Relaxed surfaces of SbSn3Mo3VO16 (Pm)

Miller indices refer to the conventional cell with roughly a = 8.9 Å, b = 5.9 Å, c = 7.9 Å, beta = 90.7°. A slab's termination, or an adsorbate's site, needn't be the most stable one. Unless it was free, the lattice is the bulk crystal's, which may come from another functional.

A (101) slab (6 Mo, 32 O, 2 Sb, 6 Sn and 2 V atoms), relaxed in r2SCAN with the first 15 atoms held:
48
Lattice="5.8849 0 0 0 11.9776 0 0 0 25.5654" pbc="T T F"
O 2.942 4.322 10.548
O 2.942 1.664 11.648
V 2.942 10.054 11.719
Sb 0 0.103 11.757
Sn 2.942 6.293 12.002
O 1.467 10.864 12.272
O 4.418 10.864 12.272
O 2.942 8.522 12.405
O 0 5.791 13.16
O 1.449 3.36 13.435
O 4.436 3.36 13.435
Sn 0 8.221 13.775
O 0 0.568 14.01
Mo 0 4.237 13.954
Sn 2.942 1.944 14.064
O 0 0.599 7.379
O 1.461 10.135 7.571
O 4.424 10.135 7.571
Sn 0 2.943 7.899
Mo 0 10.998 8.091
O 0 7.363 8.229
Sn 2.942 8.75 8.265
O 1.482 2.222 9.225
O 4.403 2.222 9.225
O 0 4.707 9.287
Mo 0 6.434 9.672
O 0 11.116 9.873
O 2.942 9.917 10.054
Mo 2.942 2.63 10.177
O 1.478 6.884 10.586
O 4.407 6.884 10.586
O 1.464 7.45 15.11
O 4.421 7.45 15.11
O 0 9.934 15.231
Mo 0 11.645 15.539
O 0 4.437 15.741
O 2.942 3.212 15.928
Mo 2.942 7.87 16.055
O 1.446 0.107 16.467
O 4.439 0.107 16.467
O 2.942 9.573 16.491
O 2.942 6.898 17.472
V 2.942 3.281 17.59
Sb 0 5.255 17.582
Sn 2.942 11.531 17.882
O 1.457 4.086 18.138
O 4.428 4.086 18.138
O 2.942 1.738 18.202

A (10-1) slab (6 Mo, 32 O, 2 Sb, 6 Sn and 2 V atoms), relaxed in r2SCAN with the first 15 atoms held:
48
Lattice="5.8849 0 0 0 11.8301 0 0 0 25.6703" pbc="T T F"
O 0 0.158 10.505
O 0 2.873 11.572
Mo 0 6.408 11.746
Sb 0 10.218 11.698
Sn 2.942 4.085 11.927
O 1.454 5.579 12.333
O 4.431 5.579 12.333
O 0 8.04 12.437
O 2.942 10.518 13.233
O 1.479 1.142 13.455
O 4.406 1.142 13.455
Sn 2.942 8.155 13.809
Mo 2.942 0.267 14.003
Sn 0 2.563 14.06
O 2.942 3.959 14.189
O 2.942 3.771 7.359
O 1.479 6.231 7.58
O 4.406 6.231 7.58
Sn 2.942 1.432 7.876
Mo 2.942 5.346 8.101
Sn 0 7.646 8.105
O 2.942 9.189 8.314
O 1.439 2.258 9.166
O 4.446 2.258 9.166
O 2.942 11.676 9.394
V 2.942 10.014 9.697
O 2.942 5.183 9.851
O 0 6.534 10.003
Mo 0 1.883 10.122
O 1.45 9.542 10.581
O 4.435 9.542 10.581
O 1.469 8.97 15.16
O 4.416 8.97 15.16
O 2.942 6.452 15.304
V 2.942 4.829 15.618
O 2.942 0.083 15.769
O 0 1.302 15.977
Mo 0 8.551 16.078
O 1.48 4.386 16.519
O 4.405 4.386 16.519
O 0 6.807 16.482
O 0 9.51 17.503
Sb 0 5.015 17.64
Sn 2.942 10.841 17.623
Mo 0 1.252 17.722
O 1.466 0.408 18.276
O 4.419 0.408 18.276
O 0 2.9 18.355

A (011) slab (9 Mo, 48 O, 3 Sb, 9 Sn and 3 V atoms), relaxed in r2SCAN with the first 28 atoms held:
72
Lattice="8.9212 0 0 0.0984 9.8358 0 0 0 28.1325" pbc="T T F"
Sn 4.255 2.418 11.395
Sn 0.251 7.313 11.412
Sb 0.021 1.6 12.005
Sn 4.541 6.265 12.195
O 3.931 0.625 12.734
O 0.524 5.511 12.758
O 1.276 2.809 12.934
O 5.717 2.905 12.876
O 7.692 7.84 12.882
O 3.156 7.711 12.972
O 1.251 9.832 13.204
O 3.127 4.846 13.254
V 1.523 4.452 13.548
Mo 2.929 9.374 13.545
Mo 6.005 2.986 14.643
Mo 7.373 7.931 14.623
O 7.695 2.604 14.928
O 5.681 7.591 14.877
O 5.717 4.657 15.222
O 7.692 9.574 15.205
O 1.276 4.575 15.299
O 3.156 9.451 15.303
O 4.97 1.866 15.479
O 8.416 6.779 15.483
Sn 0.153 0.998 16.127
Sn 4.255 5.939 16.11
Sb 8.942 5.122 16.721
Sn 4.541 9.786 16.91
Sn 4.65 3.129 7.817
Sb 0.093 8.37 7.866
O 3.884 7.157 8.031
O 3.05 4.515 8.111
O 5.619 9.542 8.098
O 0.752 2.132 8.164
O 7.942 4.489 8.198
O 1.667 9.377 8.322
O 1.032 6.744 8.542
O 3.413 1.792 8.806
Mo 2.783 6.136 8.788
V 1.78 1.212 8.944
O 7.981 8.825 9.532
O 5.62 3.921 9.644
Mo 6.14 9.366 9.705
Mo 7.392 4.404 9.793
O 5.819 1.096 10.54
O 7.648 6.012 10.534
O 3.113 6.087 10.531
O 5.21 8.155 10.519
O 1.401 1.169 10.661
O 8.336 3.192 10.711
O 0.681 9.109 17.392
O 3.813 4.23 17.464
O 1.355 6.326 17.489
O 5.775 6.363 17.54
O 3.002 1.442 17.568
O 7.525 1.367 17.576
V 1.591 7.96 18.237
Mo 2.794 3.056 18.304
O 1.013 3.627 18.323
O 3.338 8.518 18.341
Mo 7.061 1.314 19.298
Mo 6.129 6.267 19.293
O 5.324 0.773 19.405
O 7.853 5.715 19.456
O 1.153 7.887 19.77
O 3.195 2.949 19.944
O 7.401 2.948 19.99
O 5.1 5.146 20.017
O 5.767 7.858 20.033
O 8.044 0.219 20.114
Sn 0.12 4.208 20.321
Sn 4.084 9.132 20.281

A (100) slab (6 Mo, 32 O, 2 Sb, 6 Sn and 2 V atoms), relaxed in r2SCAN with the first 25 atoms held:
48
Lattice="5.8849 0 0 0 7.8817 0 0 0 32.6744" pbc="T T F"
Sb 0 2.285 11.99
Sn 2.942 5.232 12.159
O 2.942 7.478 12.459
O 0 4.273 13.146
O 1.467 1.857 13.239
O 4.418 1.857 13.239
V 2.942 0.904 13.474
Mo 0 4.824 14.831
O 2.942 0.393 15.073
O 1.454 5.811 15.071
O 4.431 5.811 15.071
O 0 3.454 15.915
Sn 0 1.212 16.21
Sn 2.942 6.486 16.464
O 2.942 4.089 16.962
O 0 7.014 17.611
O 1.479 1.69 17.679
O 4.406 1.69 17.679
Mo 2.942 2.678 17.979
Mo 0 6.569 19.298
O 1.449 5.597 19.604
O 4.436 5.597 19.604
O 2.942 3.134 19.675
O 0 0.112 20.359
Sn 2.942 5.12 21.079
Sn 0 1.056 7.457
O 2.942 4.144 8.063
O 0 7.181 8.639
O 1.458 1.787 8.743
O 4.427 1.787 8.743
Mo 2.942 2.777 9.066
Mo 0 6.676 10.344
O 1.434 5.709 10.67
O 4.451 5.709 10.67
O 2.942 3.258 10.76
O 0 0.194 11.414
Sb 0 2.228 20.966
O 2.942 7.366 21.328
O 1.492 1.72 22.149
O 4.393 1.72 22.149
O 0 4.067 22.149
V 2.942 0.761 22.379
Mo 0 4.543 23.89
O 2.942 0.167 23.963
O 1.467 5.525 24.213
O 4.418 5.525 24.213
O 0 3.184 24.891
Sn 2.942 6.516 25.34
